Relaxed structures from a DFT study of Al on N's site in a stack of amorphous Al2O3 between TiN(001) electrodes with 5.2 more O per nm²

They can include metastable forms and reference structures, such as a clean host or a free molecule. Learned potentials proposed many of the starting structures, and made any amorphous part.

A periodic cell (Al69N64O114Ti65), relaxed in r2SCAN:
312
Lattice="10.79 0 0 0 10.79 0 0.1492 -0.0123 27.499" pbc="T T T"
Ti 8.82 4.159 0.018
N 0.958 0.536 0.124
N 5.14 1.311 0.142
N 9.303 2.168 0.115
N 2.653 2.97 0.134
N 6.785 3.815 0.128
N 0.157 4.601 0.085
Ti 2.295 5.018 0.067
N 4.313 5.459 0.067
N 8.476 6.348 0.096
Ti 10.612 6.844 0.068
Ti 8.059 8.47 0.053
N 7.613 10.454 0.131
N 1.823 7.152 0.218
N 5.929 7.946 0.179
N 10.106 8.833 0.169
N 3.486 9.607 0.187
N 8.864 4.226 2.118
N 6.375 5.886 2.148
N 9.695 0.093 2.183
Ti 0.976 0.525 2.213
N 3.058 0.905 2.188
Ti 5.129 1.331 2.203
N 7.208 1.74 2.183
Ti 9.287 2.137 2.189
N 0.575 2.569 2.172
Ti 2.679 2.956 2.204
N 4.717 3.392 2.214
Ti 6.759 3.782 2.193
Ti 0.171 4.607 2.173
N 2.235 5.046 2.168
Ti 4.314 5.444 2.216
Ti 8.445 6.309 2.175
N 10.532 6.726 2.168
Ti 1.843 7.158 2.237
N 3.888 7.54 2.208
Ti 5.919 7.973 2.199
N 8.026 8.393 2.168
Ti 10.113 8.844 2.243
N 1.401 9.229 2.2
Ti 3.475 9.636 2.213
N 5.544 10.039 2.2
Ti 7.609 10.479 2.211
Ti 9.703 0.088 4.315
N 0.977 0.494 4.305
Ti 3.051 0.902 4.329
N 5.138 1.318 4.318
Ti 7.225 1.733 4.347
N 9.295 2.156 4.277
Ti 0.572 2.571 4.348
N 2.644 2.976 4.314
N 6.796 3.816 4.295
Ti 8.871 4.237 4.285
N 0.154 4.646 4.294
Ti 2.222 5.048 4.281
N 4.301 5.466 4.307
Ti 6.374 5.89 4.313
N 8.452 6.31 4.294
Ti 10.527 6.718 4.28
N 1.804 7.128 4.321
N 5.958 7.957 4.296
Ti 8.039 8.391 4.304
N 10.109 8.799 4.333
Ti 1.382 9.206 4.308
N 3.462 9.615 4.306
N 7.629 10.455 4.304
Ti 4.726 3.394 4.367
Ti 3.875 7.531 4.352
Ti 5.542 10.027 4.357
N 9.712 0.076 6.437
Ti 1.011 0.459 6.415
Ti 5.092 1.319 6.364
N 7.236 1.742 6.415
Ti 9.358 2.146 6.353
Ti 2.628 2.953 6.43
Ti 6.83 3.848 6.406
N 8.89 4.245 6.45
Ti 0.151 4.694 6.399
Ti 4.257 5.442 6.39
Ti 8.498 6.347 6.395
N 10.512 6.729 6.44
Ti 1.743 7.124 6.408
N 3.87 7.523 6.449
Ti 5.983 7.933 6.38
Ti 10.1 8.792 6.434
N 1.369 9.19 6.441
Ti 3.415 9.609 6.399
N 5.547 10.026 6.448
Ti 7.667 10.437 6.399
N 3.059 0.893 6.492
N 0.592 2.577 6.471
N 4.724 3.386 6.476
N 2.216 5.045 6.473
N 6.382 5.887 6.465
N 8.035 8.389 6.493
Ti 7.501 1.76 8.38
N 3.372 9.505 8.373
Ti 5.527 9.907 8.424
N 1.001 0.476 8.518
N 9.38 2.168 8.455
N 2.68 2.927 8.516
Ti 4.654 3.482 8.514
N 6.831 3.791 8.489
N 4.285 5.449 8.499
N 8.433 6.334 8.505
N 1.756 7.09 8.492
Ti 3.845 7.532 8.536
N 5.961 7.976 8.516
N 10.071 8.797 8.542
Ti 0.581 2.573 8.601
Ti 8.905 4.285 8.586
N 0.142 4.699 8.55
Ti 6.434 5.919 8.581
N 7.598 10.485 8.551
Ti 2.161 5.069 8.744
Ti 7.991 8.472 8.742
Ti 2.957 0.792 8.789
Ti 1.374 9.125 8.769
Ti 9.784 0.077 8.936
Ti 10.425 6.757 8.972
O 4.625 0.035 9.904
Al 5.716 1.342 10.249
O 7.357 1.951 10.413
O 4.99 2.971 10.425
O 6.119 5.463 10.48
O 3.914 7.405 10.526
O 1.519 9 10.506
O 9.907 0.19 10.648
O 0.468 2.737 10.578
O 8.628 4.21 10.552
O 2.606 5.124 10.561
O 2.741 0.983 10.743
Al 6.821 3.803 10.75
O 10.113 6.894 10.71
Al 4.371 5.724 10.855
O 7.855 8.616 10.864
Al 9.971 3.579 11.496
Al 2.575 8.083 11.521
Al 1.716 2.046 11.634
Al 4.016 0.141 11.723
O 6.019 0.26 11.727
Al 9.24 7.968 11.809
Al 7.031 9.607 12.127
Al 7.496 1.558 12.211
O 2.714 3.294 12.347
Al 1.993 4.966 12.32
O 3.559 9.348 12.348
Al 10.108 0.112 12.465
O 9.153 2.314 12.479
O 6.438 3.059 12.471
O 0.221 4.558 12.508
O 4.463 5.172 12.534
O 1.996 6.781 12.544
O 10.394 9.121 12.552
O 8.231 10.772 12.675
O 0.982 0.933 12.758
Al 4.537 3.247 12.762
O 4.306 1.353 13.051
O 6.025 8.717 13.316
O 8.551 7.839 13.5
Al 4.342 8.757 13.825
Al 10.404 8.364 14.172
O 10.051 0.595 14.338
Al 9.334 2.482 14.256
O 8.973 4.27 14.332
O 1.962 4.97 14.33
Al 10.804 4.672 14.375
Al 4.817 5.612 14.355
O 10.694 6.572 14.432
Al 1.949 6.872 14.427
O 3.837 7.165 14.379
O 1.469 8.65 14.39
Al 0.982 1.278 14.549
O 4.455 3.826 14.537
O 6.545 6.131 14.504
Al 7.1 7.973 14.586
O 0.215 2.874 14.671
Al 4.052 1.01 14.768
O 2.614 1.985 14.881
O 3.819 10.034 14.954
O 8.006 1.637 15.058
Al 2.813 3.674 15.25
Al 7.821 5.158 15.28
O 7.402 9.729 15.362
Al 8.846 10.724 15.449
O 9.873 9.087 15.707
Al 2.237 9.517 15.688
O 1.36 0.194 15.933
O 5.232 1.457 15.98
Al 6.757 2.29 16.024
O 1.515 6.893 16.199
O 6.087 7.969 16.214
O 6.962 3.994 16.277
O 8.671 6.372 16.298
Al 10.529 6.495 16.276
O 10.717 4.761 16.374
O 4.384 5.55 16.482
O 2.359 3.701 16.994
Al 6.899 9.364 17.018
Al 5.465 6.679 17.193
O 2.798 8.813 17.227
O 8.902 0.116 17.285
Al 0.617 3.654 17.514
Al 9.802 9.253 17.51
O 10.815 1.979 17.569
Al 1.327 0.707 17.679
O 3.286 0.882 17.834
O 6.976 1.917 17.771
Al 1.71 7.436 17.831
Al 5.101 1.433 17.866
Al 3.615 4.69 17.873
O 10.51 7.475 17.853
Al 8.292 6.742 18.008
O 8.144 8.515 17.972
O 0.573 9.888 18.042
O 5.662 10.199 18.027
O 6.752 5.859 18.133
O 4.869 3.344 18.168
Al 6.874 3.862 18.162
Al 4.136 9.24 18.241
Al 9.007 1.691 18.294
O 8.732 3.552 18.37
O 2.367 5.898 18.473
O 4.726 7.584 18.516
O 0.387 3.974 19.32
O 9.189 6.161 19.475
O 1.468 0.725 19.569
Al 3.202 1.023 19.637
O 1.431 7.843 19.638
Al 9.463 4.408 19.706
O 5.028 1.27 19.764
O 4.318 5.274 19.783
Al 0.94 9.794 19.803
O 3.722 9.905 19.831
O 6.616 3.792 19.908
Al 10.44 7.425 19.92
O 9.204 1.24 20.046
Al 5.269 6.891 20.128
O 9.988 9.21 20.066
O 3.063 2.779 20.178
Al 4.847 3.379 20.151
Al 2.749 6.288 20.169
Al 5.65 10.303 20.263
O 6.208 8.516 20.387
Al 1.529 3.48 20.634
Al 8.832 10.333 21.021
O 3.746 7.465 21.091
O 7.103 0.158 21.186
O 1.853 5.15 21.196
O 8.908 3.893 21.318
O 6.547 6.196 21.271
O 1.661 9.769 21.433
Al 6.909 4.381 21.54
O 10.636 6.855 21.648
Al 3.385 9.167 21.636
Al 9.64 2.115 21.656
Al 6.982 7.846 21.82
O 0.556 2.67 21.851
O 5.335 3.468 21.924
O 4.897 10.093 21.941
O 8.499 8.693 22.032
O 9.905 0.317 22.246
Al 0.934 5.76 22.539
Al 6.034 0.4 22.697
Al 0.667 10.434 22.757
Al 9.75 7.792 22.89
O 7.281 4.622 23.282
O 4.718 1.375 23.43
O 9.026 2.44 23.392
O 2.754 3.513 23.429
O 1.636 0.917 23.517
Al 4.494 3.325 23.537
O 6.409 7.737 23.506
O 0.24 8.857 23.505
O 3.039 9.432 23.478
Al 1.242 2.707 23.618
Al 9.007 4.315 23.645
O 0.132 4.568 23.6
O 2.008 6.716 23.557
O 8.996 6.442 23.717
O 4.679 5.289 23.794
O 7.338 10.625 23.798
Al 3.303 0.375 23.991
Al 6.28 5.947 23.969
Al 1.85 8.354 24.243
Al 8.525 1.074 24.444
Al 3.237 5.857 24.561
Al 6.949 9.046 24.633
O 9.714 0.245 25.45
O 0.682 2.864 25.42
O 4.862 3.308 25.391
O 9.193 4.518 25.509
Al 0.329 4.751 25.496
Al 8.742 6.463 25.512
O 3.734 7.313 25.491
O 7.436 1.816 25.6
O 6.899 6.012 25.611
O 8.228 8.286 25.603
O 5.661 9.714 25.597
O 3.251 0.764 25.667
O 2.132 5.076 25.679
O 10.626 6.55 25.733
O 1.565 9.118 25.743
Ti 4.88 3.355 27.101
Ti 9.849 0.095 27.209
Ti 3.971 7.535 27.247
Ti 7.322 1.714 27.327
Ti 0.738 2.497 27.254
Ti 5.644 9.991 27.336
Ti 3.231 0.899 27.379
Ti 6.459 5.891 27.46
Ti 1.547 9.253 27.458

A periodic cell (Al69N64O114Ti65), relaxed in r2SCAN:
312
Lattice="10.79 0 0 0 10.79 0 0.1492 -0.0123 27.499" pbc="T T T"
Ti 8.796 4.184 0.016
N 0.941 0.569 0.133
N 9.28 2.199 0.125
N 2.637 2.999 0.142
N 6.767 3.845 0.134
N 0.134 4.629 0.094
Ti 2.273 5.051 0.071
N 4.286 5.509 0.05
N 8.458 6.374 0.097
Ti 10.59 6.872 0.069
Ti 8.041 8.502 0.058
N 7.589 10.483 0.128
N 5.122 1.339 0.151
N 1.804 7.186 0.217
N 5.902 7.975 0.173
N 10.088 8.865 0.173
N 3.465 9.629 0.19
N 8.842 4.258 2.122
N 6.355 5.923 2.145
N 9.674 0.125 2.185
Ti 0.957 0.557 2.223
N 3.042 0.937 2.199
Ti 5.114 1.359 2.211
N 7.188 1.771 2.19
Ti 9.261 2.166 2.197
N 0.554 2.601 2.176
Ti 2.664 2.992 2.209
N 4.699 3.429 2.211
Ti 6.737 3.811 2.196
Ti 0.15 4.639 2.176
N 2.215 5.083 2.169
Ti 4.292 5.49 2.217
Ti 8.425 6.346 2.177
N 10.514 6.759 2.17
Ti 1.826 7.196 2.24
N 3.867 7.579 2.215
Ti 5.891 8.012 2.201
N 8.009 8.425 2.16
Ti 10.097 8.875 2.244
N 1.382 9.262 2.209
Ti 3.46 9.667 2.216
N 5.525 10.073 2.201
Ti 7.593 10.51 2.217
Ti 9.688 0.116 4.316
N 0.957 0.529 4.303
N 5.117 1.356 4.332
N 9.269 2.188 4.286
N 2.621 3.019 4.304
N 6.774 3.853 4.298
Ti 8.846 4.273 4.295
N 0.13 4.682 4.296
Ti 2.199 5.089 4.281
N 4.282 5.512 4.301
Ti 6.362 5.931 4.307
N 8.432 6.345 4.297
Ti 10.501 6.756 4.284
N 1.787 7.167 4.328
N 5.943 7.996 4.302
Ti 8.019 8.419 4.281
N 10.092 8.833 4.334
Ti 1.371 9.24 4.315
N 3.448 9.654 4.317
N 7.606 10.487 4.317
Ti 3.035 0.942 4.356
Ti 7.199 1.766 4.352
Ti 0.543 2.607 4.35
Ti 4.707 3.438 4.369
Ti 3.862 7.579 4.365
Ti 5.525 10.061 4.358
N 9.687 0.104 6.443
Ti 0.947 0.482 6.376
Ti 5.126 1.334 6.379
Ti 9.295 2.18 6.369
Ti 2.593 3.036 6.407
N 4.699 3.439 6.447
Ti 6.802 3.882 6.41
Ti 0.119 4.727 6.394
Ti 4.248 5.53 6.376
Ti 8.468 6.381 6.394
Ti 1.728 7.168 6.423
Ti 5.984 8.005 6.387
Ti 10.078 8.813 6.442
Ti 3.419 9.631 6.414
Ti 7.657 10.455 6.41
N 3.032 0.939 6.49
N 7.207 1.765 6.463
N 0.549 2.614 6.464
N 8.859 4.276 6.458
N 2.192 5.101 6.464
N 6.364 5.934 6.465
N 10.493 6.761 6.451
N 3.858 7.587 6.473
N 8.023 8.415 6.461
N 1.359 9.231 6.455
N 5.534 10.066 6.478
Ti 4.627 3.617 8.43
N 0.98 0.514 8.495
Ti 2.861 0.889 8.523
Ti 7.424 1.753 8.483
N 9.306 2.183 8.482
N 2.629 3.018 8.484
N 6.791 3.82 8.48
N 4.268 5.539 8.509
N 8.42 6.364 8.51
N 1.748 7.146 8.493
N 5.978 8.007 8.536
N 10.063 8.817 8.545
N 3.426 9.651 8.457
N 7.625 10.481 8.523
Ti 0.548 2.632 8.595
Ti 8.851 4.289 8.604
N 0.114 4.718 8.558
Ti 6.433 5.98 8.627
Ti 3.839 7.583 8.581
Ti 5.526 9.928 8.565
Ti 2.135 5.104 8.745
Ti 1.39 9.186 8.808
Ti 9.764 0.091 8.885
Ti 10.429 6.779 8.925
Ti 7.997 8.496 8.912
Al 5.101 1.573 10.047
O 5.23 10.574 10.271
O 6.935 1.834 10.41
O 4.893 3.328 10.434
O 8.593 4.1 10.542
O 2.562 5.152 10.546
O 6.187 5.536 10.482
O 3.914 7.374 10.535
O 1.579 9.043 10.533
O 9.995 0.169 10.581
O 3.269 1.114 10.615
O 0.565 2.663 10.572
O 10.163 6.87 10.676
Al 6.756 3.785 10.806
Al 4.385 5.657 10.826
O 7.909 8.578 10.864
Al 1.943 1.971 11.545
Al 9.988 3.473 11.461
Al 2.611 8.083 11.552
Al 9.333 7.943 11.787
Al 4.383 0.008 11.897
Al 7.36 1.384 12.195
O 2.717 3.331 12.32
Al 1.928 4.963 12.285
Al 10.206 0.069 12.391
O 9.093 2.254 12.409
O 3.6 9.304 12.413
Al 7.194 9.418 12.425
O 6.096 0.05 12.459
O 6.404 3.027 12.49
O 0.169 4.548 12.457
O 4.516 5.19 12.532
O 10.507 9.06 12.529
O 1.996 6.772 12.555
O 8.402 10.699 12.552
O 1.111 0.884 12.658
Al 4.532 3.284 12.776
O 4.23 1.42 13.032
O 8.478 7.96 13.408
O 6.013 8.454 13.399
Al 4.367 8.689 13.89
Al 9.332 2.425 14.169
Al 10.514 8.389 14.175
O 10.124 0.533 14.267
O 8.965 4.218 14.307
Al 10.781 4.638 14.334
O 1.912 4.942 14.31
Al 4.847 5.599 14.335
O 10.66 6.58 14.406
Al 1.974 6.83 14.439
O 3.826 7.107 14.437
O 1.534 8.625 14.424
Al 1.029 1.256 14.482
O 4.43 3.844 14.545
O 0.214 2.833 14.584
O 6.579 6.052 14.552
Al 7.119 7.857 14.665
Al 4.084 1.019 14.754
O 2.629 1.979 14.894
O 3.868 10.032 14.969
O 8.063 1.568 15.051
Al 2.794 3.674 15.244
Al 7.843 5.077 15.306
O 7.446 9.674 15.35
Al 8.905 10.681 15.415
O 9.913 9.065 15.696
Al 2.29 9.527 15.705
O 1.377 0.185 15.912
O 5.262 1.445 15.978
Al 6.817 2.214 16.032
O 1.507 6.832 16.198
O 6.992 3.918 16.293
O 10.684 4.725 16.342
O 8.664 6.368 16.267
Al 10.524 6.47 16.25
O 6.11 7.932 16.26
O 4.401 5.521 16.524
O 2.345 3.695 16.991
Al 6.928 9.353 17.017
Al 5.483 6.638 17.231
O 2.827 8.767 17.223
O 8.928 0.084 17.27
Al 0.601 3.636 17.499
Al 9.826 9.231 17.51
O 10.818 1.957 17.558
Al 1.34 0.695 17.663
O 3.295 0.872 17.828
O 6.999 1.866 17.788
Al 1.714 7.402 17.823
O 10.514 7.449 17.837
Al 5.111 1.414 17.864
Al 3.616 4.661 17.878
Al 8.312 6.722 17.999
O 8.168 8.495 17.971
O 0.606 9.863 18.031
O 5.676 10.173 18.024
O 6.79 5.813 18.128
O 4.878 3.32 18.183
Al 6.886 3.824 18.17
Al 4.16 9.2 18.248
Al 9.024 1.659 18.296
O 8.742 3.521 18.378
O 2.381 5.877 18.483
O 4.751 7.553 18.549
O 0.388 3.953 19.308
O 9.205 6.141 19.469
O 1.475 0.716 19.559
Al 3.211 1.004 19.632
O 1.435 7.822 19.634
Al 9.467 4.388 19.709
O 5.037 1.248 19.763
O 4.329 5.259 19.817
Al 0.956 9.783 19.801
O 3.73 9.884 19.825
O 6.627 3.771 19.919
Al 10.445 7.413 19.923
O 9.228 1.223 20.055
O 10.001 9.201 20.054
O 3.072 2.761 20.187
Al 4.853 3.372 20.159
Al 2.755 6.278 20.177
Al 5.271 6.882 20.171
Al 5.663 10.295 20.267
O 6.218 8.51 20.413
Al 1.532 3.466 20.617
Al 8.858 10.327 21.033
O 3.748 7.456 21.11
O 7.12 0.151 21.192
O 1.844 5.133 21.185
O 8.921 3.881 21.326
O 6.567 6.188 21.293
O 1.677 9.763 21.433
Al 6.923 4.368 21.546
O 10.624 6.849 21.647
Al 3.393 9.164 21.645
Al 9.668 2.098 21.669
Al 7.019 7.843 21.829
O 0.578 2.677 21.863
O 5.343 3.461 21.936
O 4.894 10.115 21.938
O 8.53 8.701 22.047
O 9.946 0.302 22.257
Al 0.916 5.747 22.52
Al 6.039 0.415 22.69
Al 0.707 10.403 22.791
Al 9.785 7.801 22.914
O 7.287 4.613 23.291
O 4.726 1.389 23.445
O 9.033 2.432 23.396
O 1.666 0.93 23.518
O 2.762 3.587 23.491
O 2.002 6.683 23.522
O 6.413 7.752 23.505
O 0.3 8.824 23.533
O 3.061 9.433 23.489
Al 1.261 2.718 23.634
Al 4.513 3.33 23.553
Al 9.009 4.307 23.649
O 10.909 4.57 23.606
O 8.985 6.46 23.721
O 4.7 5.298 23.802
O 7.332 10.64 23.806
Al 3.322 0.372 24.002
Al 6.297 5.959 23.957
Al 1.964 8.295 24.32
Al 8.516 1.084 24.456
Al 3.197 5.777 24.51
Al 6.939 9.061 24.634
O 0.673 2.875 25.43
O 4.858 3.326 25.409
O 3.572 7.344 25.424
O 9.704 0.263 25.464
O 9.179 4.53 25.515
Al 0.307 4.765 25.502
Al 8.729 6.488 25.511
O 7.423 1.839 25.602
O 6.888 6.037 25.61
O 8.217 8.309 25.607
O 5.637 9.719 25.593
O 3.253 0.785 25.674
O 2.102 5.086 25.695
O 10.612 6.567 25.738
O 1.553 9.178 25.744
Ti 4.864 3.387 27.117
Ti 9.829 0.123 27.222
Ti 3.921 7.561 27.196
Ti 7.302 1.738 27.329
Ti 0.722 2.523 27.268
Ti 5.625 10.011 27.334
Ti 3.217 0.933 27.383
Ti 6.438 5.936 27.458
Ti 1.521 9.292 27.456

A periodic cell (Al69N64O114Ti65), relaxed in r2SCAN:
312
Lattice="10.79 0 0 0 10.79 0 0.1492 -0.0123 27.499" pbc="T T T"
Ti 8.79 4.198 0.055
N 0.117 4.629 0.119
Ti 2.254 5.061 0.097
N 4.271 5.521 0.071
N 8.444 6.382 0.12
Ti 10.57 6.875 0.104
Ti 8.029 8.506 0.08
N 0.928 0.57 0.158
N 5.108 1.346 0.179
N 9.268 2.203 0.153
N 2.624 3.001 0.169
N 6.748 3.852 0.161
N 1.799 7.188 0.246
N 5.891 7.982 0.203
N 10.077 8.87 0.205
N 3.452 9.628 0.227
N 7.571 10.489 0.163
N 9.657 0.13 2.222
N 3.024 0.941 2.235
Ti 5.097 1.364 2.242
N 7.169 1.777 2.225
Ti 9.242 2.174 2.223
N 0.537 2.604 2.211
Ti 2.647 3 2.234
Ti 6.716 3.82 2.222
N 8.823 4.264 2.157
Ti 0.136 4.645 2.203
N 2.2 5.087 2.204
Ti 4.276 5.499 2.238
N 6.337 5.93 2.179
Ti 8.404 6.347 2.205
N 10.499 6.762 2.203
Ti 5.865 8.012 2.226
N 7.991 8.43 2.204
Ti 3.442 9.665 2.24
N 5.507 10.077 2.246
Ti 7.575 10.519 2.248
Ti 0.941 0.558 2.252
N 4.68 3.437 2.256
Ti 1.817 7.2 2.275
N 3.854 7.583 2.275
Ti 10.088 8.877 2.28
N 1.368 9.267 2.253
N 0.936 0.534 4.333
N 9.244 2.193 4.324
N 2.599 3.026 4.332
N 6.752 3.858 4.345
Ti 8.825 4.276 4.329
N 0.11 4.685 4.326
Ti 2.183 5.09 4.316
N 4.262 5.515 4.348
Ti 6.339 5.931 4.341
N 8.412 6.347 4.329
Ti 10.479 6.752 4.308
N 5.925 7.997 4.337
N 7.588 10.494 4.344
Ti 9.663 0.127 4.351
Ti 3.016 0.95 4.4
N 5.099 1.361 4.364
Ti 7.176 1.778 4.386
Ti 0.518 2.611 4.387
Ti 4.684 3.447 4.417
N 1.769 7.169 4.365
Ti 3.85 7.581 4.43
Ti 7.996 8.42 4.35
N 10.072 8.837 4.358
Ti 1.364 9.249 4.385
N 3.43 9.657 4.367
Ti 5.505 10.061 4.415
Ti 0.901 0.508 6.415
Ti 5.104 1.368 6.413
Ti 9.241 2.188 6.418
Ti 2.585 3.044 6.436
Ti 0.09 4.728 6.428
Ti 8.454 6.36 6.431
Ti 5.952 7.999 6.439
Ti 10.064 8.811 6.443
Ti 7.627 10.495 6.444
N 9.659 0.113 6.483
N 3.005 0.953 6.496
N 7.17 1.776 6.526
N 0.514 2.619 6.487
N 4.672 3.439 6.515
Ti 6.762 3.865 6.475
N 8.829 4.273 6.489
N 2.169 5.099 6.51
Ti 4.238 5.507 6.452
N 6.344 5.93 6.504
N 10.471 6.761 6.471
Ti 1.704 7.154 6.462
N 3.837 7.587 6.508
N 8.003 8.42 6.523
N 1.353 9.239 6.525
Ti 3.43 9.653 6.482
N 5.519 10.077 6.524
N 0.946 0.53 8.531
Ti 2.866 0.99 8.478
N 9.239 2.177 8.534
N 2.589 3.018 8.532
Ti 4.606 3.537 8.547
N 8.408 6.355 8.539
N 1.701 7.156 8.536
Ti 5.582 9.956 8.536
Ti 7.345 1.74 8.579
Ti 0.497 2.605 8.59
N 6.756 3.82 8.585
Ti 8.852 4.305 8.612
N 0.081 4.723 8.603
N 4.25 5.5 8.581
Ti 6.398 6.013 8.641
Ti 3.855 7.541 8.557
N 5.939 8.008 8.58
N 10.071 8.832 8.578
Ti 1.281 9.197 8.641
N 7.596 10.503 8.566
O 5.049 1.36 8.667
Ti 7.993 8.455 8.715
N 3.492 9.711 8.652
Ti 2.083 5.09 8.75
Ti 9.708 0.113 8.916
Ti 10.402 6.788 9.002
O 6.876 1.837 10.539
O 6.132 5.603 10.509
O 3.788 7.404 10.54
O 1.721 9.19 10.494
O 9.789 0.174 10.649
O 3.174 0.956 10.601
O 0.55 2.629 10.576
O 4.856 3.284 10.612
O 8.617 4.102 10.566
O 2.519 5.138 10.566
Al 3.447 9.927 10.649
Al 6.76 3.892 10.727
O 10.117 6.958 10.742
O 5.33 10.295 10.692
Al 5.039 1.41 10.778
Al 4.326 5.698 10.798
O 7.797 8.584 10.808
Al 1.914 1.933 11.511
Al 10.015 3.479 11.455
Al 2.336 7.901 11.531
Al 9.141 7.991 11.815
Al 6.673 9.589 11.787
Al 7.44 1.773 12.251
O 2.777 3.22 12.303
Al 1.988 4.873 12.314
O 3.365 9.184 12.267
Al 10.212 0.115 12.368
O 9.201 2.196 12.439
O 7.581 0.076 12.522
O 6.605 3.379 12.497
O 0.217 4.467 12.482
O 4.382 5.263 12.519
O 10.331 9.13 12.535
O 1.097 0.824 12.596
O 1.825 6.672 12.576
O 4.894 1.479 12.727
Al 4.659 3.416 12.653
O 5.956 8.648 13.153
O 8.573 7.766 13.512
Al 4.277 8.696 13.655
O 10.065 0.509 14.182
Al 9.421 2.414 14.226
Al 10.382 8.312 14.159
O 9.028 4.186 14.316
Al 10.834 4.614 14.346
O 1.963 4.882 14.274
O 3.787 7.153 14.345
Al 4.313 0.968 14.408
Al 1.09 1.165 14.399
Al 4.802 5.625 14.39
O 6.552 6.119 14.45
O 10.712 6.522 14.443
Al 1.931 6.815 14.435
O 1.454 8.604 14.412
O 2.782 1.809 14.541
O 4.471 3.819 14.46
Al 7.056 7.988 14.472
O 0.33 2.765 14.606
O 3.883 10.038 14.754
Al 2.808 3.492 15.03
O 8.105 1.604 15.061
Al 7.843 5.133 15.205
O 7.412 9.706 15.279
Al 8.879 10.675 15.401
Al 2.346 9.532 15.6
O 9.884 9.089 15.677
O 5.28 1.431 15.823
O 1.419 0.193 15.857
Al 6.802 2.263 15.963
O 6.983 3.969 16.212
O 1.565 6.756 16.199
O 6.104 7.94 16.164
O 10.739 4.671 16.315
O 8.718 6.292 16.277
Al 10.562 6.411 16.272
O 4.44 5.567 16.373
O 2.373 3.581 16.792
Al 6.93 9.331 16.944
O 2.868 8.774 17.142
Al 5.508 6.662 17.176
O 8.914 0.079 17.253
Al 0.65 3.567 17.43
O 10.839 1.91 17.516
Al 9.84 9.217 17.483
Al 1.381 0.669 17.62
Al 3.595 4.609 17.615
O 6.937 1.904 17.712
O 3.301 0.899 17.775
Al 5.115 1.384 17.772
Al 1.788 7.376 17.792
O 10.562 7.449 17.805
O 8.169 8.473 17.918
O 5.672 10.175 17.915
Al 8.316 6.699 17.961
O 0.627 9.86 17.998
O 4.85 3.392 18.128
Al 6.882 3.832 18.113
O 6.785 5.812 18.082
Al 4.188 9.192 18.207
Al 9.065 1.64 18.266
O 8.746 3.481 18.324
O 2.503 5.812 18.432
O 4.78 7.544 18.524
O 0.423 3.915 19.235
O 9.242 6.113 19.412
O 1.51 0.723 19.522
Al 3.25 1.021 19.587
Al 9.491 4.355 19.641
O 1.487 7.766 19.59
O 5.068 1.238 19.678
Al 0.973 9.798 19.771
O 3.752 9.89 19.777
O 6.634 3.802 19.872
Al 10.48 7.395 19.878
O 9.257 1.207 20.026
O 4.392 5.306 19.99
O 10.028 9.188 20.017
Al 4.85 3.48 20.135
O 3.105 2.769 20.177
Al 2.815 6.25 20.163
Al 5.296 6.906 20.189
Al 5.67 10.331 20.261
O 6.226 8.546 20.418
Al 1.548 3.461 20.572
Al 8.886 10.335 21.015
O 1.824 5.134 21.142
O 3.757 7.495 21.101
O 7.136 0.172 21.194
O 8.941 3.847 21.259
O 6.641 6.222 21.28
O 1.691 9.769 21.402
Al 6.966 4.379 21.51
O 10.62 6.861 21.619
Al 3.403 9.187 21.623
Al 9.693 2.103 21.654
Al 7.054 7.874 21.825
O 0.607 2.699 21.85
O 5.394 3.445 21.924
O 4.874 10.188 21.916
O 8.56 8.736 22.037
O 9.988 0.313 22.231
Al 0.9 5.746 22.486
Al 6.047 0.455 22.681
Al 0.749 10.414 22.782
Al 9.814 7.827 22.901
O 7.327 4.636 23.267
O 9.042 2.43 23.392
O 1.701 0.97 23.502
O 4.734 1.419 23.468
Al 4.559 3.351 23.546
O 2.783 3.694 23.544
O 1.998 6.653 23.503
O 6.432 7.779 23.498
O 0.338 8.834 23.526
O 3.065 9.447 23.483
Al 1.28 2.762 23.634
O 10.908 4.571 23.605
Al 9.017 4.288 23.689
O 9.005 6.51 23.736
O 4.738 5.299 23.786
O 7.322 10.662 23.816
Al 6.325 5.979 23.947
Al 3.339 0.381 24.014
Al 2.012 8.262 24.325
Al 3.164 5.647 24.444
Al 8.512 1.098 24.476
Al 6.934 9.081 24.645
O 0.675 2.885 25.437
O 4.849 3.345 25.423
O 3.546 7.298 25.396
O 9.69 0.269 25.49
O 9.179 4.54 25.527
Al 0.297 4.779 25.524
Al 8.73 6.512 25.519
O 7.423 1.855 25.624
O 6.892 6.049 25.614
O 8.202 8.332 25.638
O 5.625 9.718 25.614
O 3.247 0.776 25.693
O 2.083 5.094 25.723
O 10.605 6.576 25.769
O 1.571 9.147 25.756
Ti 4.849 3.398 27.133
Ti 3.897 7.54 27.156
Ti 9.814 0.129 27.251
Ti 0.706 2.527 27.279
Ti 3.203 0.938 27.403
Ti 7.287 1.75 27.353
Ti 5.611 10.01 27.358
Ti 6.437 5.942 27.478
Ti 1.51 9.289 27.464
